Relaxed structures from a DFT study of these cases:
- a 2-atom Ru cluster on monolayer 1T-SnS2
- a single Ru adatom on monolayer 1T-SnS2
- a 3-atom Ru cluster on monolayer 1T-SnS2
- a 4-atom Ru cluster on monolayer 1T-SnS2
- a 5-atom Ru cluster on monolayer 1T-SnS2
- a 6-atom Ru cluster on monolayer 1T-SnS2

They can include metastable forms and reference structures, such as a clean host or a free molecule. Learned potentials proposed many of the starting structures, and made any amorphous part.

A slab (Ru3S32Sn16), relaxed in PBEsol:
51
Lattice="14.5828 0 0 7.2914 12.629 0 0 0 21.3437" pbc="T T F"
S 12.892 11.598 1.495
S 8.955 11.641 1.564
S 10.966 8.193 1.655
S 7.294 2.207 1.948
S 3.634 2.346 1.898
S 7.06 8.318 1.922
S 14.764 8.347 2.017
S 16.523 11.499 2.023
S 10.961 2.095 2.076
S 14.596 2.115 2.103
S 9.103 5.223 2.063
S 12.784 5.238 2.093
S 5.451 5.357 2.108
S 19.997 11.557 2.085
S 16.418 5.273 2.195
S 18.2 8.428 2.212
Sn 9.094 9.434 2.644
Sn 3.71 0.036 2.773
Sn 12.795 9.425 3.054
Sn 7.325 0 3.172
Sn 9.128 3.142 3.538
Sn 5.482 3.25 3.468
Sn 10.931 6.28 3.526
Sn 21.828 12.61 3.468
Sn 10.933 0.021 3.588
Sn 12.754 3.153 3.591
Sn 7.31 6.304 3.607
Sn 14.557 6.311 3.625
Sn 20.026 9.479 3.64
Sn 16.395 3.188 3.659
Sn 18.221 6.331 3.69
Sn 16.421 9.485 3.707
S 11.131 10.763 4.606
S 5.426 0.827 4.691
S 2.077 0.732 4.788
S 9.039 1.021 4.928
S 12.706 7.466 4.896
S 14.284 10.7 4.893
S 12.776 1.054 5.047
S 7.287 4.136 5.031
S 10.918 4.191 5.041
S 3.726 4.183 5.093
S 14.521 4.231 5.116
S 5.488 7.38 5.109
S 9.133 7.386 5.076
S 7.23 10.58 5.123
S 18.232 10.595 5.136
S 16.371 7.34 5.151
Ru 9.272 9.656 5.157
Ru 12.506 11.676 6.002
Ru 9.984 11.838 6.246

A slab (Ru3S32Sn16), relaxed in rev-vdW-DF2:
51
Lattice="14.7316 0 0 7.3658 12.7579 0 0 0 21.5616" pbc="T T F"
S 13.031 11.723 1.51
S 9.057 11.761 1.575
S 11.07 8.28 1.669
S 3.682 2.361 1.907
S 7.138 8.411 1.939
S 7.376 2.228 1.975
S 14.911 8.422 2.033
S 16.693 11.623 2.046
S 11.072 2.118 2.108
S 14.728 2.139 2.122
S 9.205 5.272 2.089
S 12.913 5.286 2.121
S 5.507 5.42 2.124
S 20.197 11.676 2.113
S 16.577 5.323 2.222
S 18.389 8.511 2.234
Sn 9.187 9.536 2.66
Sn 3.754 0.036 2.794
Sn 12.929 9.521 3.08
Sn 14.766 12.756 3.21
Sn 5.539 3.296 3.484
Sn 22.046 12.744 3.498
Sn 11.042 0.022 3.631
Sn 9.223 3.176 3.583
Sn 12.882 3.186 3.634
Sn 11.046 6.346 3.566
Sn 7.385 6.37 3.638
Sn 16.556 3.221 3.69
Sn 14.701 6.378 3.666
Sn 18.404 6.395 3.723
Sn 16.589 9.577 3.735
Sn 20.228 9.574 3.679
S 5.489 0.837 4.747
S 11.243 10.874 4.67
S 2.093 0.738 4.835
S 14.439 10.806 4.948
S 9.132 1.033 4.984
S 12.837 7.535 4.955
S 12.906 1.063 5.1
S 3.774 4.223 5.133
S 7.353 4.175 5.076
S 11.028 4.238 5.096
S 9.221 7.46 5.135
S 14.668 4.277 5.168
S 16.539 7.413 5.201
S 5.539 7.452 5.152
Ru 9.357 9.748 5.198
S 7.302 10.679 5.182
S 18.413 10.7 5.184
Ru 12.643 11.797 6.067
Ru 10.079 11.952 6.3

A slab (Ru3S32Sn16), relaxed in PBEsol:
51
Lattice="14.5828 0 0 7.2914 12.629 0 0 0 21.3437" pbc="T T F"
S 10.906 2.123 1.629
S 14.7 2.248 1.699
S 19.986 11.403 1.699
S 12.741 5.448 1.934
S 9.303 11.467 1.929
S 16.235 11.5 1.934
S 7.196 2.066 1.983
S 9.1 5.364 1.983
S 3.684 2.107 2.094
S 5.473 5.26 2.068
S 16.425 5.273 2.052
S 7.308 8.385 2.094
S 10.93 8.449 2.123
S 14.568 8.428 2.093
S 18.228 8.397 2.052
S 12.73 11.568 2.123
Sn 7.306 12.621 2.732
Sn 12.758 3.236 3.048
Sn 18.16 12.591 3.048
Sn 9.101 3.165 3.239
Sn 1.845 3.174 3.524
Sn 14.603 6.314 3.539
Sn 5.465 9.445 3.524
Sn 16.416 9.454 3.539
Sn 3.656 0.017 3.61
Sn 5.484 3.177 3.567
Sn 3.66 6.306 3.552
Sn 7.282 6.291 3.567
Sn 10.913 6.36 3.558
Sn 9.105 9.454 3.61
Sn 12.764 9.469 3.613
Sn 14.531 12.627 3.558
S 12.528 1.186 4.625
S 9.388 1.14 4.874
S 10.998 3.928 4.874
S 14.492 4.144 4.851
S 18.24 10.635 4.851
S 3.65 4.213 5.035
S 7.341 4.181 4.968
S 12.779 7.342 5.047
S 5.468 7.362 5.035
S 16.407 7.366 5.026
S 14.613 10.52 5.047
S 1.828 1.069 5.08
S 5.502 1.091 5.077
S 9.098 7.319 5.076
S 7.28 10.512 5.08
S 10.93 10.528 5.07
Ru 14.348 0.135 5.328
Ru 11.161 1.975 6.065
Ru 13.019 0.903 7.058

A slab (Ru3S32Sn16), relaxed in rev-vdW-DF2:
51
Lattice="14.7316 0 0 7.3658 12.7579 0 0 0 21.5616" pbc="T T F"
S 11.006 2.151 1.65
S 14.847 2.274 1.709
S 20.186 11.521 1.709
S 12.874 5.504 1.946
S 9.396 11.586 1.946
S 16.402 11.616 1.946
S 7.277 2.096 2.018
S 9.189 5.409 2.018
S 3.724 2.13 2.122
S 5.532 5.311 2.102
S 16.597 5.329 2.074
S 7.383 8.468 2.121
S 11.04 8.54 2.145
S 14.716 8.514 2.115
S 18.415 8.478 2.074
S 12.855 11.685 2.145
Sn 7.378 12.751 2.744
Sn 12.886 3.273 3.067
Sn 18.34 12.721 3.067
Sn 9.196 3.196 3.303
Sn 3.69 0.017 3.648
Sn 1.864 3.209 3.557
Sn 5.541 3.208 3.614
Sn 3.698 6.37 3.591
Sn 7.358 6.355 3.614
Sn 11.026 6.432 3.583
Sn 14.754 6.379 3.569
Sn 5.518 9.539 3.556
Sn 16.584 9.549 3.569
Sn 9.197 9.553 3.647
Sn 12.894 9.566 3.648
Sn 14.673 12.751 3.582
S 12.662 1.195 4.653
S 9.491 1.138 4.94
S 11.126 3.969 4.941
S 14.644 4.192 4.893
S 18.424 10.739 4.893
S 7.407 4.229 5.035
S 1.845 1.081 5.139
S 5.563 1.097 5.127
S 3.685 4.257 5.086
S 5.522 7.438 5.085
S 9.197 7.393 5.127
S 12.911 7.417 5.09
S 16.573 7.442 5.07
S 7.353 10.619 5.139
S 11.042 10.635 5.119
S 14.764 10.628 5.089
Ru 14.496 0.135 5.378
Ru 11.299 1.981 6.128
Ru 13.17 0.901 7.126

A slab (Ru4S32Sn16), relaxed in r2SCAN+rVV10:
52
Lattice="14.6212 0 0 7.3106 12.6623 0 0 0 21.4" pbc="T T F"
S 3.682 2.108 1.318
S 16.378 5.369 1.693
S 14.46 1.994 1.771
S 5.585 5.404 1.794
S 9.024 11.465 1.811
S 7.5 2.078 1.887
S 12.937 11.498 1.858
S 18.274 8.502 1.95
S 16.471 11.644 2.041
S 20.044 11.582 2.007
S 12.713 5.3 2.116
S 7.35 8.407 2.066
S 10.97 8.414 2.137
S 14.598 8.466 2.074
S 10.989 2.179 2.199
S 9.153 5.288 2.167
Sn 16.376 3.145 2.655
Sn 5.507 3.159 2.74
Sn 10.96 12.636 2.686
Sn 3.673 6.348 3.249
Sn 21.858 12.638 3.398
Sn 7.349 0.001 3.504
Sn 14.544 6.329 3.457
Sn 5.502 9.476 3.486
Sn 16.449 9.548 3.466
Sn 10.971 0.019 3.571
Sn 7.344 6.352 3.611
Sn 9.149 9.492 3.577
Sn 12.773 9.494 3.609
Sn 9.158 3.191 3.672
Sn 10.96 6.334 3.662
Sn 12.782 3.176 3.77
S 16.465 7.233 4.917
S 5.45 7.383 4.923
S 7.287 10.537 4.942
S 9.152 1.029 5.039
S 14.646 10.528 4.993
S 18.268 10.502 4.962
Ru 3.637 0.247 5.143
S 1.505 0.898 5.141
S 12.774 0.899 5.058
Ru 2.024 3.045 5.132
S 9.139 7.412 5.088
S 12.789 7.402 5.076
S 10.966 10.603 5.098
S 5.74 0.916 5.249
Ru 5.333 3.105 5.219
S 7.31 4.23 5.157
S 10.892 4.285 5.184
S 3.657 4.56 5.207
S 14.842 4.443 5.333
Ru 16.632 5.497 6.321

A slab (Ru4S32Sn16, net moment 4 μB), relaxed in r2SCAN+rVV10:
52
Lattice="14.6212 0 0 7.3106 12.6623 0 0 0 21.4" pbc="T T F"
S 5.486 5.278 1.528
S 3.536 2.057 1.888
S 7.428 2.056 1.891
S 9.245 5.203 1.893
S 16.343 5.2 1.888
S 7.301 8.57 1.893
S 18.288 8.571 1.891
S 10.965 2.11 2.033
S 14.621 2.11 2.03
S 12.794 5.288 2.019
S 10.983 8.451 2.013
S 14.604 8.454 2.012
S 9.149 11.601 2.019
S 12.796 11.586 2.012
S 16.44 11.602 2.024
S 20.104 11.606 2.033
Sn 5.481 3.134 2.873
Sn 7.338 6.347 2.88
Sn 18.248 6.346 2.873
Sn 9.185 3.138 3.535
Sn 16.402 3.138 3.533
Sn 12.794 3.176 3.503
Sn 11.004 6.356 3.513
Sn 14.584 6.356 3.511
Sn 9.179 9.517 3.513
Sn 12.793 9.497 3.497
Sn 16.408 9.517 3.515
Sn 20.103 9.551 3.535
Sn 10.969 12.617 3.511
Sn 14.618 12.617 3.515
Sn 7.32 12.657 3.503
Sn 18.267 12.657 3.507
S 1.82 1.017 4.967
S 9.145 1.017 4.971
S 12.793 1.055 4.957
S 11.004 4.235 4.968
S 14.584 4.233 4.967
S 12.793 7.421 4.988
S 10.995 10.534 4.988
S 14.591 10.534 4.99
S 7.342 10.578 4.968
S 18.247 10.576 4.971
S 5.481 0.916 5.055
S 9.263 7.458 5.056
S 16.327 7.454 5.055
Ru 5.483 3.169 5.38
S 3.314 4.024 5.361
S 7.648 4.026 5.361
Ru 3.658 6.33 5.38
Ru 7.307 6.329 5.386
S 5.483 7.776 5.361
Ru 5.481 5.275 6.472

A slab (Ru4S32Sn16, net moment 2 μB), relaxed in r2SCAN+rVV10:
52
Lattice="14.6212 0 0 7.3106 12.6623 0 0 0 21.4" pbc="T T F"
S 20.108 11.36 1.541
S 14.738 2.244 1.64
S 10.881 2.244 1.665
S 12.827 5.496 1.893
S 9.309 11.508 1.876
S 16.275 11.476 1.912
S 9.098 5.277 2.026
S 3.713 2.107 2.064
S 7.286 2.109 2.084
S 5.462 5.247 2.104
S 16.442 5.285 2.103
S 7.28 8.387 2.081
S 18.263 8.379 2.127
S 10.961 8.481 2.081
S 14.641 8.472 2.131
S 12.81 11.623 2.144
Sn 21.918 12.653 2.644
Sn 18.288 12.632 2.665
Sn 12.793 3.312 2.994
Sn 1.874 3.141 3.482
Sn 9.127 3.166 3.508
Sn 10.917 6.361 3.483
Sn 9.106 9.489 3.546
Sn 3.661 0.007 3.584
Sn 7.332 0.017 3.614
Sn 5.495 3.158 3.585
Sn 3.662 6.291 3.61
Sn 7.3 6.296 3.557
Sn 14.641 6.385 3.572
Sn 5.475 9.407 3.592
Sn 12.792 9.513 3.597
Sn 16.472 9.486 3.622
S 11.026 4.225 4.81
S 12.723 1.606 4.863
S 14.564 4.092 4.902
S 1.822 1.088 5.045
S 3.648 4.187 5.04
S 7.33 4.206 5.027
S 9.138 7.358 5.004
S 12.762 7.357 5.005
S 7.3 10.476 5.049
S 10.938 10.544 5.027
S 5.484 1.078 5.069
S 9.195 1.073 5.061
S 5.495 7.305 5.064
S 16.442 7.336 5.079
S 18.291 10.412 5.139
S 14.635 10.546 5.061
Ru 11.258 0.071 5.193
Ru 14.372 0.125 5.168
Ru 13.886 2.338 6.481
Ru 12.766 0.371 7.214

A slab (Ru4S32Sn16), relaxed in r2SCAN+rVV10:
52
Lattice="14.6212 0 0 7.3106 12.6623 0 0 0 21.4" pbc="T T F"
S 9.279 5.328 1.13
S 10.804 8.553 1.449
S 14.777 8.321 1.839
S 7.274 1.89 1.876
S 12.964 5.183 1.86
S 5.448 5.311 1.875
S 12.8 11.7 1.906
S 3.628 2.059 2.038
S 11.007 2.104 2.016
S 16.491 5.217 1.995
S 7.244 8.517 1.995
S 18.258 8.472 2.044
S 14.562 2.115 2.083
S 16.442 11.554 2.095
S 9.048 11.692 2.055
S 20.019 11.668 2.096
Sn 10.963 6.387 2.603
Sn 9.059 3.435 2.682
Sn 12.746 9.391 2.692
Sn 5.374 3.244 3.315
Sn 7.175 6.425 3.304
Sn 16.408 3.128 3.536
Sn 14.707 6.255 3.459
Sn 18.259 6.351 3.467
Sn 9.059 9.586 3.526
Sn 20.025 9.568 3.548
Sn 10.882 0.04 3.607
Sn 14.557 0.033 3.57
Sn 12.758 3.191 3.6
Sn 16.429 9.457 3.588
Sn 14.597 12.426 3.604
Sn 10.929 12.651 3.587
Ru 7.493 2.715 4.647
Ru 9.027 5.245 4.724
S 3.651 4.229 4.915
S 5.473 7.376 4.92
S 1.777 1.091 5.036
S 12.736 1.073 5.046
S 14.664 4.169 4.998
S 16.536 7.325 4.974
S 7.203 10.59 5.018
S 9.011 0.91 5.091
S 5.684 0.996 5.093
Ru 11.181 6.617 5.14
Ru 12.589 9.194 5.143
S 14.569 10.37 5.114
S 10.856 10.603 5.126
S 18.237 10.555 5.053
S 11.175 4.354 5.3
S 9.181 7.565 5.281
S 13.349 7.129 5.365
S 7.533 4.311 6

A slab (Ru4S32Sn16, net moment 3.5 μB), relaxed in PBEsol:
52
Lattice="14.5828 0 0 7.2914 12.629 0 0 0 21.3437" pbc="T T F"
S 5.469 5.262 1.539
S 3.52 2.039 1.859
S 7.417 2.039 1.859
S 9.234 5.186 1.859
S 16.286 5.186 1.859
S 7.285 8.561 1.859
S 18.234 8.561 1.859
S 10.943 2.101 2.012
S 14.577 2.101 2.012
S 12.76 5.272 2.012
S 10.965 8.436 2.003
S 14.555 8.435 2.003
S 12.76 11.544 2.003
S 9.123 11.572 2.012
S 16.398 11.572 2.013
S 20.051 11.584 2.012
Sn 5.469 3.101 2.856
Sn 7.34 6.343 2.856
Sn 18.18 6.343 2.856
Sn 9.16 3.131 3.499
Sn 16.36 3.131 3.5
Sn 12.76 3.169 3.502
Sn 10.977 6.342 3.511
Sn 14.542 6.342 3.511
Sn 9.158 9.493 3.511
Sn 12.76 9.472 3.508
Sn 16.362 9.493 3.512
Sn 20.051 9.525 3.5
Sn 7.302 12.623 3.502
Sn 10.94 12.581 3.511
Sn 14.579 12.58 3.512
Sn 18.218 12.623 3.503
S 1.819 1.032 4.97
S 9.118 1.033 4.971
S 12.76 1.053 4.956
S 10.956 4.216 4.97
S 14.563 4.216 4.97
S 12.76 7.402 5.006
S 7.307 10.537 4.97
S 10.967 10.507 5.005
S 14.552 10.507 5.006
S 18.213 10.537 4.971
S 5.469 0.924 5.077
S 9.225 7.431 5.077
S 16.294 7.431 5.077
S 3.342 4.034 5.326
S 7.595 4.034 5.326
S 5.468 7.718 5.326
Ru 5.469 3.158 5.367
Ru 3.646 6.315 5.367
Ru 7.291 6.315 5.367
Ru 5.468 5.262 6.451

A slab (Ru4S32Sn16, net moment 3.5 μB), relaxed in rev-vdW-DF2:
52
Lattice="14.7316 0 0 7.3658 12.7579 0 0 0 21.5616" pbc="T T F"
S 5.524 5.316 1.534
S 3.561 2.059 1.877
S 7.488 2.059 1.877
S 9.327 5.244 1.877
S 16.453 5.244 1.877
S 7.364 8.645 1.877
S 18.417 8.645 1.877
S 11.056 2.122 2.028
S 14.724 2.122 2.027
S 12.89 5.329 2.041
S 11.079 8.523 2.04
S 14.701 8.523 2.04
S 9.219 11.688 2.041
S 12.89 11.659 2.04
S 16.562 11.688 2.041
S 20.256 11.703 2.028
Sn 5.524 3.14 2.869
Sn 7.409 6.404 2.87
Sn 18.371 6.404 2.869
Sn 9.258 3.16 3.526
Sn 12.89 3.2 3.53
Sn 16.523 3.16 3.526
Sn 20.256 9.627 3.526
Sn 7.375 12.753 3.53
Sn 18.406 12.753 3.531
Sn 11.089 6.405 3.556
Sn 14.691 6.406 3.556
Sn 9.25 9.59 3.556
Sn 12.89 9.568 3.56
Sn 16.53 9.59 3.556
Sn 11.052 12.71 3.556
Sn 14.729 12.71 3.556
S 1.828 1.044 5.015
S 9.22 1.044 5.016
S 12.89 1.063 4.997
S 11.072 4.251 5.015
S 14.708 4.251 5.015
S 7.376 10.652 5.016
S 18.405 10.652 5.016
S 5.524 0.946 5.141
S 9.309 7.501 5.141
S 12.89 7.474 5.064
S 16.471 7.501 5.141
S 11.076 10.616 5.064
S 14.704 10.616 5.064
Ru 5.524 3.202 5.406
S 3.366 4.069 5.375
S 7.683 4.07 5.375
Ru 3.694 6.373 5.406
Ru 7.355 6.373 5.407
S 5.524 7.808 5.375
Ru 5.524 5.316 6.511

A slab (Ru4S32Sn16, net moment 2 μB), relaxed in PBEsol:
52
Lattice="14.5828 0 0 7.2914 12.629 0 0 0 21.3437" pbc="T T F"
S 20.009 11.311 1.485
S 14.686 2.233 1.567
S 10.84 2.224 1.684
S 12.785 5.513 1.822
S 9.337 11.472 1.828
S 9.088 5.224 2.011
S 16.424 5.291 2.025
S 7.271 8.332 1.995
S 10.958 8.465 2.037
S 16.223 11.482 1.958
S 3.719 2.062 2.097
S 7.271 2.076 2.146
S 5.452 5.189 2.094
S 18.19 8.353 2.075
S 14.596 8.496 2.098
S 12.761 11.625 2.213
Sn 7.294 12.588 2.545
Sn 18.262 12.594 2.722
Sn 12.764 3.332 2.925
Sn 1.859 3.151 3.398
Sn 9.111 3.155 3.549
Sn 7.289 6.266 3.528
Sn 10.9 6.345 3.451
Sn 14.609 6.405 3.514
Sn 5.474 9.356 3.485
Sn 9.1 9.45 3.469
Sn 5.476 3.143 3.642
Sn 3.651 6.264 3.575
Sn 12.749 9.494 3.616
Sn 16.427 9.465 3.607
Sn 3.647 -0.001 3.71
Sn 7.308 0.012 3.694
S 12.744 1.602 4.821
S 14.499 4.104 4.805
S 11.051 4.199 4.793
S 3.599 4.172 5.041
S 5.474 7.289 5.022
S 9.12 7.33 4.968
S 12.723 7.348 4.991
S 7.302 10.367 5.013
S 9.21 1.05 5.114
S 7.319 4.205 5.06
S 16.418 7.33 5.057
S 10.89 10.447 5.08
S 18.292 10.426 5.078
S 14.611 10.497 5.1
Ru 21.542 12.602 5.067
S 5.5 1.094 5.173
S 1.528 1.271 5.248
Ru 11.274 0.053 5.306
Ru 14.245 2.259 6.231
Ru 12.776 0.504 7.121

A slab (Ru4S32Sn16, net moment 2 μB), relaxed in rev-vdW-DF2:
52
Lattice="14.7316 0 0 7.3658 12.7579 0 0 0 21.5616" pbc="T T F"
S 20.211 11.437 1.512
S 14.841 2.245 1.577
S 10.955 2.239 1.688
S 12.914 5.564 1.833
S 9.4 11.556 1.816
S 9.181 5.288 2.029
S 7.341 8.416 2.035
S 16.391 11.598 1.974
S 3.764 2.121 2.103
S 5.512 5.255 2.128
S 16.591 5.351 2.055
S 18.379 8.435 2.111
S 11.073 8.541 2.06
S 14.743 8.589 2.121
S 7.351 2.1 2.161
S 12.883 11.742 2.248
Sn 7.38 12.709 2.569
Sn 18.44 12.722 2.732
Sn 12.905 3.36 2.93
Sn 1.891 3.184 3.433
Sn 11.01 6.409 3.486
Sn 14.76 6.475 3.533
Sn 5.528 9.445 3.538
Sn 9.201 9.552 3.505
Sn 9.199 3.199 3.571
Sn 3.692 6.33 3.626
Sn 7.364 6.334 3.573
Sn 16.592 9.562 3.647
Sn 7.372 0.014 3.727
Sn 5.532 3.173 3.673
Sn 12.876 9.591 3.659
Sn 3.673 0.002 3.769
S 12.859 1.607 4.844
S 14.645 4.145 4.844
S 11.16 4.238 4.827
S 9.214 7.401 5.017
S 12.87 7.405 5.031
S 3.645 4.22 5.096
S 7.397 4.25 5.103
S 5.531 7.366 5.088
S 16.576 7.399 5.106
S 7.383 10.483 5.071
S 11.01 10.508 5.145
S 18.469 10.533 5.145
Ru 21.759 12.736 5.122
S 5.589 1.124 5.229
S 9.302 1.063 5.156
S 14.762 10.605 5.15
Ru 11.373 0.056 5.342
S 1.515 1.302 5.346
Ru 14.348 2.285 6.292
Ru 12.914 0.477 7.187

A slab (Ru5S32Sn16, net moment 2 μB), relaxed in r2SCAN+rVV10:
53
Lattice="14.6212 0 0 7.3106 12.6623 0 0 0 21.4" pbc="T T F"
S 10.72 8.307 0.986
S 14.646 8.594 1.424
S 12.941 11.562 1.45
S 12.753 5.228 1.646
S 9.077 11.597 1.647
S 14.662 2.133 1.853
S 3.776 2.203 2.004
S 10.933 2.166 1.959
S 8.945 5.274 2.05
S 16.59 5.338 2.002
S 7.211 8.273 2.049
S 20.134 11.549 1.958
S 16.533 11.656 1.973
S 7.315 2.142 2.227
S 18.308 8.428 2.228
S 5.493 5.282 2.331
Sn 12.429 9.284 2.432
Sn 14.554 6.43 2.889
Sn 11 12.566 2.91
Sn 10.935 6.395 2.964
Sn 9.184 9.432 2.954
Ru 14.657 10.569 3.116
Sn 0.032 0.014 3.336
Sn 12.826 3.188 3.338
Sn 11.028 0.035 3.392
Sn 16.402 3.142 3.453
Sn 9.224 3.258 3.578
Sn 5.607 9.523 3.579
Sn 5.463 3.145 3.732
Sn 18.248 6.324 3.734
Sn 7.515 0.306 3.845
Sn 7.332 6.343 3.839
Sn 16.819 9.516 3.848
S 1.888 0.991 4.721
S 14.595 4.305 4.721
Ru 13.966 8.194 4.719
Ru 11.008 8.464 4.681
Ru 12.25 11.152 4.713
S 12.866 1.096 4.81
S 11.097 4.386 4.768
S 7.521 10.582 4.767
S 9.411 1.192 5.11
S 3.541 4.153 5.091
S 18.533 10.719 5.111
S 5.538 0.854 5.24
S 7.34 4.128 5.171
S 5.418 7.457 5.172
S 16.308 7.534 5.248
S 9.013 7.31 5.393
S 14.235 10.328 5.509
S 12.476 7.2 5.966
S 10.64 10.366 5.962
Ru 12.507 9.333 6.684

A slab (Ru5S32Sn16, net moment 4 μB), relaxed in r2SCAN+rVV10:
53
Lattice="14.6212 0 0 7.3106 12.6623 0 0 0 21.4" pbc="T T F"
S 9.4 11.712 1.476
S 7.3 8.324 1.568
S 19.906 11.683 1.667
S 11.21 8.301 1.851
S 18.079 8.304 1.896
S 12.889 11.602 2.012
S 16.416 11.608 2.043
S 7.311 2.147 2.084
S 3.663 2.166 2.103
S 10.971 2.186 2.102
S 14.606 2.245 2.07
S 9.167 5.225 2.062
S 5.463 5.301 2.115
S 14.599 8.378 2.105
S 16.417 5.241 2.186
S 12.805 5.256 2.195
Sn 9.227 9.503 2.559
Sn 20.02 9.473 2.845
Sn 7.436 12.583 2.913
Sn 10.919 0.051 3.444
Sn 11.078 12.653 3.409
Sn 7.314 0.023 3.546
Sn 7.382 6.314 3.483
Sn 16.364 9.479 3.514
Sn 5.509 3.18 3.592
Sn 9.121 3.168 3.595
Sn 10.951 6.324 3.629
Sn 18.245 6.314 3.584
Sn 12.815 9.488 3.56
Sn 1.856 3.171 3.68
Sn 12.783 3.171 3.663
Sn 14.606 6.305 3.673
S 6.988 10.48 4.637
S 5.63 7.655 4.831
S 1.848 0.788 4.888
S 18.301 10.526 4.853
S 9.087 1.047 5.009
S 5.482 1.061 5
S 7.311 4.24 5.043
S 14.639 10.569 5.022
S 10.931 4.199 5.099
S 3.715 4.261 5.109
S 9.109 7.436 5.071
S 12.805 7.409 5.082
S 16.472 7.405 5.064
Ru 9.013 9.724 5.071
S 11.131 10.645 5.062
S 12.468 1.109 5.225
S 14.617 4.19 5.151
Ru 21.019 12.038 6.039
Ru 6.604 9.142 6.278
Ru 8.661 11.845 6.399
Ru 19.328 10.486 6.825

A slab (Ru5S32Sn16, net moment 2 μB), relaxed in r2SCAN+rVV10:
53
Lattice="14.6212 0 0 7.3106 12.6623 0 0 0 21.4" pbc="T T F"
S 16.24 5.37 1.449
S 5.601 5.3 1.548
S 3.687 1.957 1.617
S 7.531 1.968 1.886
S 14.446 1.98 1.949
S 18.306 8.68 1.946
S 9.179 5.269 1.998
S 11.035 2.071 2.143
S 12.725 5.292 2.072
S 7.285 8.548 2.077
S 10.927 8.479 2.085
S 14.559 8.504 2.074
S 9.068 11.58 2.104
S 12.8 11.618 2.08
S 16.498 11.584 2.159
S 20.127 11.588 2.234
Sn 16.431 3.208 2.643
Sn 18.217 6.333 2.595
Sn 5.612 3.098 2.879
Sn 7.32 6.369 3.338
Sn 9.23 3.157 3.525
Sn 10.931 6.361 3.543
Sn 10.921 12.645 3.466
Sn 12.81 3.206 3.61
Sn 14.519 6.387 3.55
Sn 9.138 9.499 3.602
Sn 12.755 9.518 3.573
Sn 16.414 9.475 3.598
Sn 14.666 12.611 3.574
Sn 5.502 9.491 3.71
Sn 18.307 12.642 3.681
Sn 7.322 12.66 3.685
S 7.19 4.237 4.734
S 5.413 1.193 4.831
S 4.121 3.995 4.762
S 10.933 4.264 5.044
S 9.078 7.367 4.983
S 12.69 7.435 5.039
S 10.949 10.588 5.032
S 1.911 1.062 5.119
S 9.131 1.073 5.06
S 12.814 1.089 5.113
S 14.575 4.275 5.097
Ru 3.535 6.085 5.118
S 5.548 7.153 5.123
S 16.329 7.436 5.102
S 7.358 10.531 5.141
S 18.258 10.507 5.123
S 14.573 10.57 5.069
Ru 2.046 3.35 5.162
Ru 5.527 4.859 6.258
Ru 4.222 2.542 6.4
Ru 3.234 4.574 7.292

A slab (Ru5S32Sn16, net moment 2 μB), relaxed in r2SCAN+rVV10:
53
Lattice="14.6212 0 0 7.3106 12.6623 0 0 0 21.4" pbc="T T F"
S 10.746 8.315 1.044
S 14.66 8.588 1.401
S 12.94 11.569 1.402
S 12.741 5.243 1.672
S 9.084 11.578 1.672
S 14.654 2.129 1.855
S 3.775 2.2 1.98
S 10.941 2.169 1.967
S 16.586 5.335 1.98
S 20.142 11.555 1.967
S 16.536 11.657 1.969
S 8.955 5.282 2.06
S 7.223 8.28 2.06
S 7.325 2.143 2.207
S 18.313 8.438 2.208
S 5.497 5.284 2.303
Sn 12.447 9.298 2.491
Sn 14.566 6.47 2.858
Sn 11.058 12.546 2.86
Sn 10.932 6.403 3.004
Sn 9.183 9.431 3.004
Ru 14.636 10.56 3.121
Sn 0.045 0.016 3.355
Sn 11.032 0.038 3.396
Sn 16.401 3.138 3.443
Sn 12.83 3.196 3.356
Sn 9.223 3.255 3.582
Sn 5.603 9.526 3.582
Sn 5.461 3.146 3.702
Sn 18.248 6.322 3.702
Sn 7.514 0.3 3.821
Sn 7.319 6.336 3.832
Sn 16.811 9.523 3.821
S 1.91 0.991 4.714
S 14.607 4.323 4.715
Ru 10.98 8.449 4.746
S 12.871 1.099 4.821
S 11.087 4.377 4.794
Ru 13.95 8.167 4.763
S 7.507 10.579 4.794
Ru 12.22 11.162 4.763
S 9.401 1.183 5.109
S 3.549 4.159 5.067
S 18.518 10.716 5.109
S 5.531 0.852 5.215
S 7.327 4.122 5.163
S 5.405 7.45 5.163
S 16.298 7.529 5.216
S 8.984 7.297 5.408
S 14.199 10.308 5.505
S 12.463 7.163 6.01
S 10.607 10.377 6.011
Ru 12.485 9.319 6.701

A slab (Ru5S32Sn16), relaxed in PBEsol:
53
Lattice="14.5828 0 0 7.2914 12.629 0 0 0 21.3437" pbc="T T F"
S 7.236 8.381 1.557
S 9.192 11.732 1.617
S 18.044 8.344 1.846
S 5.444 5.216 1.889
S 11.108 8.302 1.924
S 12.885 11.523 1.922
S 20.017 11.734 1.874
S 7.351 2.12 1.963
S 3.637 2.163 1.969
S 9.245 5.214 1.999
S 16.466 11.56 2.033
S 10.966 2.134 2.117
S 14.537 2.225 2.095
S 16.321 5.248 2.058
S 14.527 8.37 2.089
S 12.729 5.267 2.193
Sn 9.123 9.502 2.662
Sn 19.937 9.45 2.984
Sn 0.114 0.02 3.238
Sn 7.321 6.263 3.235
Sn 3.808 0.003 3.296
Sn 5.512 3.157 3.427
Sn 18.178 6.259 3.441
Sn 7.339 0.013 3.454
Sn 9.102 3.15 3.543
Sn 16.425 3.196 3.545
Sn 16.33 9.428 3.509
Sn 10.906 0.038 3.551
Sn 14.553 6.306 3.646
Sn 12.779 9.483 3.576
Sn 12.736 3.197 3.669
Sn 10.914 6.305 3.693
S 5.593 7.395 4.745
S 5.543 1.073 4.88
S 7.28 4.252 4.907
S 18.332 10.427 4.916
S 2.161 0.956 4.987
S 9.05 1.06 5.01
S 3.706 4.182 4.967
S 16.412 7.343 5.022
S 6.865 10.1 5.048
S 14.62 10.57 5.003
S 10.864 4.188 5.12
S 14.619 4.189 5.103
S 8.847 7.441 5.081
S 12.765 7.401 5.114
S 11.103 10.689 5.072
Ru 9.051 9.745 5.164
S 12.435 1.266 5.344
Ru 21.151 12.196 5.782
Ru 6.984 8.301 6.223
Ru 8.734 11.998 6.335
Ru 19.845 10.365 6.544
